Relaxed structures: Fm-3m YB12(110) on Cmcm HfSi2(010)

2 cells of YB12(110) on 6 of HfSi2(010), with [001] along [100]; the film is strained by +3.1% and −2.5% in the plane and +0.6% along its normal. The learned potential PET-MAD placed the film on the substrate, for up to three pairs of terminations. DFT then relaxed up to 6 Å on each side of the interface, with the rest of the substrate held and the rest of the film rigid, and the same atoms of each slab alone.

The interface (96 B, 24 Hf, 48 Si and 8 Y atoms), relaxed in r2SCAN+rVV10:
176
Lattice="0 7.299 0 -10.9147 0 0 0 0 38.4" pbc="T T F"
Si -8.186 0.003 7.439
Si -4.547 0.003 7.439
Si -0.909 0.003 7.439
Si -10.009 1.823 7.43
Si -6.37 1.823 7.43
Si -2.732 1.823 7.43
Si -8.186 3.653 7.439
Si -4.547 3.653 7.439
Si -0.909 3.653 7.439
Si -10.009 5.472 7.43
Si -6.37 5.472 7.43
Si -2.732 5.472 7.43
Hf -8.187 1.822 9.585
Hf -4.549 1.822 9.585
Hf -0.911 1.822 9.585
Hf -8.187 5.472 9.585
Hf -4.549 5.472 9.585
Hf -0.911 5.472 9.585
Si -10.006 3.647 10.245
Si -6.367 3.647 10.245
Si -2.729 3.647 10.245
Si -10.006 7.297 10.245
Si -6.367 7.297 10.245
Si -2.729 7.297 10.245
Si -8.186 0 11.823
Si -4.548 0 11.823
Si -0.91 0 11.823
Si -8.186 3.65 11.823
Si -4.548 3.65 11.823
Si -0.91 3.65 11.823
Hf -10.005 1.825 12.581
Hf -6.367 1.825 12.581
Hf -2.729 1.825 12.581
Hf -10.005 5.474 12.581
Hf -6.367 5.474 12.581
Hf -2.729 5.474 12.581
Si -10.005 0 14.681
Si -6.367 0 14.681
Si -2.729 0 14.681
Si -8.186 1.825 14.683
Si -4.548 1.825 14.683
Si -0.91 1.825 14.683
Si -10.005 3.65 14.681
Si -6.367 3.65 14.681
Si -2.729 3.65 14.681
Si -8.186 5.474 14.683
Si -4.548 5.474 14.683
Si -0.91 5.474 14.683
Hf -8.182 0.045 16.752
Hf -8.179 3.61 16.756
Hf -4.552 3.696 16.809
Hf -0.905 3.695 16.792
Hf -4.543 7.249 16.82
Hf -0.91 7.252 16.798
Si -10.046 1.829 17.486
Si -6.302 1.827 17.518
Si -2.75 1.821 17.454
Si -9.839 5.477 17.717
Si -6.498 5.479 17.738
Si -2.699 5.46 17.774
Si -8.185 1.836 18.945
Si -1.025 1.85 18.988
Si -4.586 5.459 19.128
Si -0.776 5.479 19.122
Si -4.353 1.864 19.168
Hf -9.977 0.182 19.731
Hf -9.976 3.499 19.743
Hf -6.379 0.176 19.763
Hf -6.393 3.504 19.77
Hf -2.635 7.189 20.209
Si -8.128 5.494 20.399
Hf -2.551 3.85 20.513
B -8.685 1.843 21.143
B -1.429 1.814 21.09
B -3.447 1.825 21.203
B -6.925 1.841 21.443
Y -10.677 5.511 21.813
Y -5.186 5.506 21.807
B -0.602 3.055 22.137
B -0.599 0.636 22.178
B -9.706 0.698 22.239
B -9.7 2.998 22.233
B -6.08 0.557 22.281
B -4.274 0.679 22.287
B -4.277 3.007 22.27
B -6.089 3.139 22.278
B -2.493 5.546 22.254
B -8.024 5.502 22.423
B -1.538 4.258 23.103
B -1.527 6.758 23.143
B -10.663 1.857 23.206
B -5.255 1.853 23.228
B -8.818 4.179 23.248
B -3.361 4.232 23.161
B -7 4.297 23.22
B -6.998 6.702 23.221
B -3.366 6.785 23.199
B -8.816 6.82 23.252
Y -7.883 1.85 24.025
Y -2.436 1.849 24.07
B -9.725 5.496 24.12
B -4.293 5.498 24.119
B -0.602 5.495 24.091
B -6.069 5.498 24.158
B -5.259 1.848 24.936
B -10.7 1.851 24.916
B -8.845 4.23 25.026
B -3.39 4.243 25.002
B -7.018 4.311 25.041
B -1.56 4.289 24.98
B -7.017 6.685 25.041
B -3.391 6.75 25.015
B -1.555 6.703 24.986
B -8.845 6.765 25.027
B -0.658 0.595 25.83
B -4.263 0.653 25.843
B -4.263 3.042 25.84
B -0.661 3.1 25.827
B -6.116 0.585 25.856
B -9.734 0.659 25.855
B -9.734 3.039 25.856
B -6.116 3.111 25.856
B -8.017 5.497 25.941
B -2.527 5.499 25.917
B -8.759 1.848 26.766
B -7.015 1.848 26.767
B -3.301 1.848 26.766
B -1.557 1.848 26.767
Y -10.616 5.497 26.768
Y -5.159 5.497 26.768
B -6.081 0.513 27.611
B -0.624 0.513 27.611
B -6.083 3.185 27.61
B -0.625 3.185 27.61
B -8.02 5.499 27.648
B -2.562 5.499 27.648
B -9.716 0.682 27.677
B -4.258 0.682 27.677
B -9.715 3.016 27.676
B -4.258 3.016 27.676
B -10.844 1.85 28.449
B -5.387 1.85 28.449
B -6.946 4.406 28.498
B -1.488 4.406 28.498
B -6.943 6.589 28.498
B -1.486 6.589 28.498
B -8.791 4.192 28.559
B -3.333 4.192 28.559
B -8.792 6.803 28.559
B -3.334 6.803 28.559
Y -7.875 1.848 29.36
Y -2.418 1.848 29.36
B -5.919 5.497 29.53
B -0.462 5.497 29.53
B -9.638 5.497 29.607
B -4.181 5.497 29.607
B -5.49 1.852 30.159
B -0.032 1.852 30.159
B -8.849 4.037 30.368
B -3.392 4.037 30.368
B -8.855 6.958 30.373
B -3.397 6.958 30.373
B -6.981 4.513 30.51
B -1.523 4.513 30.51
B -6.983 6.487 30.504
B -1.526 6.487 30.504
B -5.844 0.335 30.895
B -0.387 0.335 30.895
B -5.843 3.368 30.897
B -0.386 3.368 30.897
B -8.377 5.498 30.939
B -2.92 5.498 30.939
B -9.754 0.991 31.058
B -4.296 0.991 31.058
B -9.75 2.711 31.061
B -4.293 2.711 31.061

The strained slab of Fm-3m YB12(110) alone (96 B and 8 Y atoms), relaxed in r2SCAN+rVV10:
104
Lattice="0 7.299 0 -10.9147 0 0 0 0 23.04" pbc="T T F"
Y -10.475 5.507 6.767
Y -5.023 5.508 6.765
B -2.968 1.847 7.043
B -8.435 1.851 7.042
B -6.793 1.859 7.058
B -1.329 1.857 7.058
B -5.933 0.48 7.5
B -0.476 0.477 7.501
B -5.931 3.236 7.498
B -0.475 3.237 7.499
B -8.12 5.508 7.551
B -2.671 5.507 7.557
B -9.707 0.877 7.668
B -4.247 0.88 7.667
B -9.706 2.84 7.673
B -4.245 2.836 7.674
B -6.876 4.514 8.295
B -1.419 4.515 8.295
B -6.876 6.501 8.295
B -1.419 6.5 8.296
B -10.904 1.858 8.497
B -5.446 1.858 8.499
B -8.705 4.146 8.478
B -3.247 4.143 8.48
B -8.704 6.869 8.477
B -3.246 6.872 8.479
B -9.629 5.508 9.264
B -5.909 5.508 9.349
B -4.169 5.508 9.258
B -0.452 5.508 9.352
Y -7.827 1.859 9.52
Y -2.37 1.86 9.521
B -10.755 1.859 10.217
B -5.3 1.859 10.22
B -8.787 4.219 10.25
B -6.945 4.365 10.248
B -1.489 4.363 10.248
B -6.945 6.651 10.249
B -1.489 6.653 10.248
B -8.787 6.798 10.248
B -3.331 6.797 10.25
B -3.331 4.221 10.252
B -6.081 0.557 11.124
B -0.623 0.559 11.123
B -9.699 0.7 11.102
B -4.243 0.698 11.103
B -9.699 3.018 11.102
B -4.243 3.02 11.103
B -6.081 3.16 11.123
B -0.624 3.159 11.122
B -7.991 5.509 11.174
B -2.533 5.509 11.175
B -8.715 1.858 12.046
B -6.971 1.858 12.046
B -3.258 1.858 12.046
B -1.514 1.858 12.046
Y -10.572 5.507 12.047
Y -5.115 5.507 12.047
B -6.038 0.523 12.891
B -0.581 0.523 12.891
B -6.039 3.195 12.889
B -0.582 3.195 12.889
B -7.976 5.509 12.927
B -2.518 5.509 12.927
B -9.672 0.692 12.956
B -4.215 0.692 12.956
B -9.671 3.027 12.956
B -4.214 3.027 12.956
B -10.801 1.86 13.729
B -5.343 1.86 13.729
B -8.747 4.202 13.838
B -3.29 4.202 13.838
B -6.902 4.416 13.778
B -1.445 4.416 13.778
B -6.9 6.599 13.777
B -1.442 6.599 13.777
B -8.748 6.814 13.839
B -3.291 6.814 13.839
Y -7.832 1.858 14.639
Y -2.374 1.858 14.639
B -5.875 5.507 14.809
B -0.418 5.507 14.809
B -9.595 5.507 14.887
B -4.137 5.507 14.887
B -10.903 1.862 15.438
B -5.446 1.862 15.438
B -8.805 4.047 15.648
B -3.348 4.047 15.648
B -8.811 6.969 15.652
B -3.354 6.969 15.652
B -6.937 4.524 15.79
B -1.48 4.524 15.79
B -6.94 6.498 15.783
B -1.482 6.498 15.783
B -5.801 0.346 16.175
B -0.343 0.346 16.175
B -5.799 3.378 16.176
B -0.342 3.378 16.176
B -8.334 5.509 16.219
B -2.877 5.509 16.219
B -9.71 1.001 16.338
B -4.253 1.001 16.338
B -9.706 2.722 16.34
B -4.249 2.722 16.34

The interface (96 B, 24 Hf, 48 Si and 8 Y atoms), relaxed in r2SCAN+rVV10:
176
Lattice="0 7.299 0 -10.9147 0 0 0 0 38.4" pbc="T T F"
Si -8.186 0.003 7.308
Si -4.547 0.003 7.308
Si -0.909 0.003 7.308
Si -10.009 1.823 7.299
Si -6.37 1.823 7.299
Si -2.732 1.823 7.299
Si -8.186 3.653 7.308
Si -4.547 3.653 7.308
Si -0.909 3.653 7.308
Si -10.009 5.472 7.299
Si -6.37 5.472 7.299
Si -2.732 5.472 7.299
Hf -8.187 1.822 9.454
Hf -4.549 1.822 9.454
Hf -0.911 1.822 9.454
Hf -8.187 5.472 9.454
Hf -4.549 5.472 9.454
Hf -0.911 5.472 9.454
Si -10.006 3.647 10.114
Si -6.367 3.647 10.114
Si -2.729 3.647 10.114
Si -10.006 7.297 10.114
Si -6.367 7.297 10.114
Si -2.729 7.297 10.114
Si -8.186 0 11.691
Si -4.548 0 11.691
Si -0.91 0 11.691
Si -8.186 3.65 11.691
Si -4.548 3.65 11.691
Si -0.91 3.65 11.691
Hf -10.005 1.825 12.45
Hf -6.367 1.825 12.45
Hf -2.729 1.825 12.45
Hf -10.005 5.474 12.45
Hf -6.367 5.474 12.45
Hf -2.729 5.474 12.45
Si -10.005 0 14.55
Si -6.367 0 14.55
Si -2.729 0 14.55
Si -10.005 3.65 14.55
Si -6.367 3.65 14.55
Si -2.729 3.65 14.55
Si -8.186 1.825 14.552
Si -4.548 1.825 14.552
Si -0.91 1.825 14.552
Si -8.186 5.474 14.552
Si -4.548 5.474 14.552
Si -0.91 5.474 14.552
Hf -4.558 0.025 16.63
Hf -4.559 3.618 16.627
Hf -0.884 3.654 16.649
Hf -0.884 7.295 16.647
Hf -8.211 0.01 16.679
Hf -8.209 3.643 16.678
Si -2.747 5.474 17.298
Si -6.341 5.475 17.418
Si -6.447 1.822 17.527
Si -2.666 1.822 17.457
Si -9.997 5.476 17.479
Si -10.012 1.83 17.672
Si -4.543 1.817 18.908
Si -0.942 5.479 18.919
Si -8.162 5.478 18.991
Si -4.532 5.473 19.044
Si -8.242 1.831 19.34
Si -0.895 1.834 19.344
Hf -2.721 3.671 19.517
Hf -2.713 7.276 19.53
Hf -6.34 3.673 19.648
Hf -6.34 7.263 19.653
Hf -10.044 7.217 19.846
Hf -10.048 3.759 19.864
B -8.178 0.609 21.429
B -1.04 0.846 21.396
B -1.042 2.889 21.393
B -8.166 3.147 21.441
B -5.064 5.53 21.369
B -10.401 5.514 21.475
B -2.809 0.908 21.578
B -2.801 2.856 21.606
B -6.497 1.014 21.678
B -6.505 2.764 21.721
B -3.736 4.223 22.146
B -3.739 6.832 22.141
B -5.533 4.103 22.222
B -0.078 4.115 22.232
B -9.192 4.342 22.184
B -9.187 6.697 22.177
B -0.078 6.92 22.228
B -5.538 6.958 22.21
B -7.692 1.871 22.499
B -1.822 1.87 22.531
B -0.969 5.519 22.814
B -6.405 5.528 22.889
B -2.745 5.529 22.855
B -8.155 5.52 22.957
Y -10.11 1.867 23.228
Y -4.526 1.878 23.276
B -5.543 4.273 24.012
B -0.096 4.326 24.018
B -3.641 4.4 24.01
B -3.64 6.655 24.009
B -0.098 6.712 24.017
B -5.547 6.782 24.006
B -9.112 4.442 24.07
B -9.112 6.6 24.067
B -7.586 1.871 24.165
B -1.853 1.871 24.167
B -2.791 0.577 24.924
B -0.965 0.577 24.948
B -6.432 0.678 24.904
B -6.431 3.071 24.906
B -2.79 3.171 24.924
B -0.965 3.167 24.948
B -4.666 5.529 24.925
B -8.271 0.508 24.966
B -8.27 3.236 24.964
B -10.152 5.52 24.963
B -9.15 1.873 25.733
B -5.493 1.874 25.848
B -3.71 1.874 25.823
B -0.045 1.873 25.789
Y -7.303 5.523 25.868
Y -1.89 5.523 25.873
B -8.261 0.609 26.709
B -6.438 0.608 26.707
B -2.804 0.609 26.709
B -0.981 0.608 26.707
B -8.261 3.139 26.708
B -6.437 3.139 26.708
B -2.804 3.139 26.708
B -0.979 3.139 26.708
B -10.078 5.523 26.678
B -4.621 5.523 26.678
B -7.348 1.874 27.548
B -1.891 1.874 27.548
B -9.145 4.328 27.591
B -5.551 4.327 27.592
B -3.688 4.328 27.591
B -0.094 4.327 27.592
B -9.146 6.718 27.591
B -5.554 6.717 27.589
B -3.688 6.718 27.591
B -0.097 6.717 27.589
Y -10.076 1.873 28.42
Y -4.619 1.873 28.42
B -8.249 5.523 28.608
B -6.447 5.523 28.608
B -2.792 5.523 28.608
B -0.989 5.523 28.608
B -7.35 1.874 29.19
B -1.893 1.874 29.19
B -9.171 4.193 29.441
B -5.532 4.191 29.442
B -3.713 4.193 29.441
B -0.075 4.191 29.442
B -9.169 6.852 29.44
B -5.534 6.855 29.44
B -3.712 6.852 29.44
B -0.076 6.855 29.44
B -10.084 5.523 30.154
B -4.627 5.523 30.154
B -8.26 0.846 30.282
B -6.443 0.849 30.282
B -2.802 0.846 30.282
B -0.986 0.849 30.282
B -8.257 2.901 30.283
B -6.445 2.902 30.283
B -2.8 2.901 30.283
B -0.987 2.902 30.283
Y -7.354 5.521 30.961
Y -1.897 5.521 30.961
B -10.884 1.872 31.216
B -9.279 1.872 31.215
B -5.427 1.872 31.216
B -3.822 1.872 31.215

The strained slab of Fm-3m YB12(110) alone (96 B and 8 Y atoms), relaxed in r2SCAN+rVV10:
104
Lattice="0 7.299 0 -10.9147 0 0 0 0 23.04" pbc="T T F"
B -6.455 1.102 6.641
B -0.998 1.102 6.641
B -6.455 2.834 6.641
B -0.998 2.834 6.641
B -8.025 0.555 6.763
B -2.567 0.555 6.763
B -8.025 3.381 6.763
B -2.568 3.381 6.763
B -10.465 5.618 6.881
B -5.007 5.617 6.881
B -9.144 4.507 7.253
B -3.686 4.507 7.253
B -9.144 6.729 7.253
B -3.686 6.729 7.253
B -5.549 4.141 7.36
B -0.091 4.141 7.36
B -5.549 7.094 7.36
B -0.092 7.094 7.36
B -7.637 1.968 7.608
B -2.18 1.968 7.608
B -6.372 5.617 8.022
B -0.914 5.617 8.022
B -8.113 5.618 8.127
B -2.656 5.618 8.127
Y -10.011 1.968 8.287
Y -4.553 1.968 8.287
B -5.493 4.327 9.154
B -0.035 4.327 9.154
B -9.079 4.578 9.224
B -3.621 4.578 9.224
B -9.078 6.657 9.225
B -3.621 6.657 9.225
B -5.492 6.908 9.154
B -0.035 6.908 9.154
B -7.58 1.968 9.3
B -2.123 1.968 9.3
B -6.41 0.809 10.043
B -0.953 0.809 10.043
B -6.41 3.127 10.043
B -0.953 3.127 10.043
B -8.239 0.596 10.122
B -2.782 0.596 10.122
B -8.24 3.339 10.121
B -2.783 3.339 10.121
B -10.202 5.617 10.081
B -4.745 5.617 10.081
B -9.118 1.968 10.89
B -3.661 1.968 10.89
B -5.458 1.968 10.98
B 0 1.968 10.98
Y -7.279 5.617 11.029
Y -1.822 5.617 11.029
B -10.067 5.618 11.833
B -4.609 5.618 11.833
B -8.25 0.703 11.864
B -6.427 0.703 11.862
B -2.793 0.703 11.864
B -0.97 0.703 11.862
B -8.25 3.233 11.862
B -6.425 3.234 11.862
B -2.793 3.233 11.862
B -0.968 3.234 11.862
B -7.337 1.969 12.702
B -1.88 1.969 12.702
B -9.134 4.423 12.745
B -5.54 4.422 12.746
B -3.676 4.423 12.745
B -0.083 4.422 12.746
B -9.134 6.813 12.746
B -5.543 6.812 12.743
B -3.677 6.813 12.746
B -0.085 6.812 12.743
Y -10.065 1.968 13.574
Y -4.608 1.968 13.574
B -8.238 5.617 13.762
B -6.436 5.618 13.762
B -2.781 5.617 13.762
B -0.978 5.618 13.762
B -7.339 1.968 14.345
B -1.881 1.968 14.345
B -9.159 4.287 14.596
B -5.521 4.285 14.596
B -3.702 4.287 14.596
B -0.064 4.285 14.596
B -9.158 6.946 14.595
B -5.523 6.949 14.594
B -3.7 6.946 14.595
B -0.065 6.949 14.594
B -10.073 5.618 15.308
B -4.615 5.618 15.308
B -8.248 0.94 15.436
B -6.432 0.943 15.436
B -2.791 0.94 15.436
B -0.975 0.943 15.436
B -8.246 2.996 15.437
B -6.433 2.996 15.437
B -2.789 2.996 15.437
B -0.976 2.996 15.437
Y -7.343 5.615 16.115
Y -1.885 5.615 16.115
B -10.873 1.967 16.371
B -9.268 1.967 16.369
B -5.416 1.967 16.371
B -3.811 1.967 16.369

The interface (96 B, 24 Hf, 48 Si and 8 Y atoms), relaxed in r2SCAN+rVV10:
176
Lattice="0 7.299 0 -10.9147 0 0 0 0 38.4" pbc="T T F"
Si -8.187 1.825 7.053
Si -4.549 1.825 7.053
Si -0.911 1.825 7.053
Si -8.187 5.474 7.053
Si -4.549 5.474 7.053
Si -0.911 5.474 7.053
Hf -10.008 0 7.756
Hf -6.369 0 7.756
Hf -2.731 0 7.756
Hf -10.008 3.649 7.756
Hf -6.369 3.649 7.756
Hf -2.731 3.649 7.756
Si -8.19 0.003 9.829
Si -4.551 0.003 9.829
Si -0.913 0.003 9.829
Si -10.006 1.827 9.824
Si -6.368 1.827 9.824
Si -2.73 1.827 9.824
Si -8.19 3.652 9.829
Si -4.551 3.652 9.829
Si -0.913 3.652 9.829
Si -10.006 5.477 9.824
Si -6.368 5.477 9.824
Si -2.73 5.477 9.824
Hf -8.186 1.825 11.939
Hf -4.548 1.825 11.939
Hf -0.91 1.825 11.939
Hf -8.186 5.474 11.939
Hf -4.548 5.474 11.939
Hf -0.91 5.474 11.939
Si -10.005 0 12.697
Si -6.367 0 12.697
Si -2.729 0 12.697
Si -10.005 3.65 12.697
Si -6.367 3.65 12.697
Si -2.729 3.65 12.697
Si -8.186 0 14.25
Si -4.548 0 14.25
Si -0.91 0 14.25
Si -8.186 3.65 14.25
Si -4.548 3.65 14.25
Si -0.91 3.65 14.25
Hf -10.005 1.825 15.008
Hf -6.367 1.825 15.008
Hf -2.729 1.825 15.008
Hf -10.005 5.474 15.008
Hf -6.367 5.474 15.008
Hf -2.729 5.474 15.008
Si -8.186 1.815 17.144
Si -0.907 1.812 17.139
Si -10.025 3.649 17.093
Si -6.355 3.65 17.123
Si -2.726 3.649 17.109
Si -8.186 5.485 17.143
Si -0.907 5.487 17.139
Si -9.996 0 17.185
Si -6.37 0 17.197
Si -2.709 0 17.166
Si -4.552 1.815 17.165
Si -4.551 5.483 17.165
Hf -8.214 3.65 19.074
Hf -4.514 3.65 19.25
Hf -0.914 3.649 19.196
Hf -4.585 0 19.298
Hf -0.894 0 19.273
Hf -8.168 7.297 19.524
Si -2.693 1.775 20.078
Si -10.012 1.915 20.094
Si -6.375 1.981 20.103
Si -6.374 5.323 20.098
Si -10.014 5.382 20.097
Si -2.692 5.524 20.078
B -8.941 1.168 21.643
B -8.942 6.13 21.643
B -7.115 0.91 21.713
B -5.641 3.648 21.661
B -0.282 3.651 21.698
B -7.116 6.388 21.712
B -1.695 0.94 21.765
B -3.463 1.265 21.831
B -3.464 6.031 21.832
B -1.695 6.359 21.766
B -9.916 2.473 22.416
B -9.916 4.825 22.418
B -6.217 2.248 22.511
B -4.434 2.494 22.502
B -4.435 4.801 22.503
B -6.218 5.05 22.51
B -0.782 2.226 22.583
B -0.781 5.074 22.584
B -8.243 -0.001 22.696
B -2.785 0 22.737
B -7.118 3.65 23.134
B -8.877 3.649 23.195
B -1.646 3.65 23.169
B -3.405 3.648 23.299
Y -10.796 0 23.517
Y -5.26 0 23.498
B -6.248 2.412 24.288
B -0.795 2.431 24.34
B -9.82 2.567 24.32
B -9.819 4.732 24.322
B -6.247 4.886 24.289
B -0.795 4.869 24.341
B -8.196 0 24.384
B -2.733 0 24.416
B -4.358 2.595 24.393
B -4.357 4.703 24.394
B -7.138 1.21 25.188
B -1.69 1.231 25.214
B -8.968 1.334 25.226
B -8.967 5.965 25.227
B -7.137 6.09 25.187
B -1.69 6.068 25.214
B -3.517 1.338 25.252
B -10.863 3.65 25.262
B -5.451 3.649 25.264
B -3.517 5.961 25.253
B -9.874 0 26.07
B -6.201 0 26.119
B -4.414 0 26.073
B -0.749 0 26.116
Y -8.037 3.649 26.184
Y -2.566 3.649 26.177
B -8.978 1.265 27.003
B -7.153 1.266 27.003
B -3.52 1.265 27.003
B -1.696 1.266 27.003
B -10.794 3.649 26.973
B -5.337 3.649 26.973
B -8.978 6.034 27.004
B -7.155 6.033 27.002
B -3.52 6.034 27.004
B -1.697 6.033 27.002
B -8.065 0 27.843
B -2.607 0 27.843
B -9.861 2.455 27.886
B -6.268 2.453 27.887
B -4.404 2.455 27.886
B -0.81 2.453 27.887
B -9.862 4.845 27.886
B -6.27 4.844 27.884
B -4.405 4.845 27.886
B -0.813 4.844 27.884
Y -10.793 -0.001 28.715
Y -5.335 -0.001 28.715
B -8.966 3.649 28.902
B -7.163 3.649 28.902
B -3.508 3.649 28.902
B -1.706 3.649 28.902
B -8.066 0 29.485
B -2.609 0 29.485
B -9.887 2.319 29.736
B -6.249 2.317 29.737
B -4.43 2.319 29.736
B -0.791 2.317 29.737
B -9.886 4.978 29.735
B -6.25 4.981 29.735
B -4.428 4.978 29.735
B -0.793 4.981 29.735
B -10.8 3.65 30.449
B -5.343 3.65 30.449
B -8.974 1.027 30.578
B -7.161 1.028 30.578
B -3.517 1.027 30.578
B -1.704 1.028 30.578
B -8.976 6.271 30.577
B -7.16 6.274 30.577
B -3.519 6.271 30.577
B -1.702 6.274 30.577
Y -8.07 3.647 31.256
Y -2.613 3.647 31.256
B -9.996 7.298 31.509
B -6.144 7.297 31.511
B -4.538 7.298 31.509
B -0.686 7.297 31.511
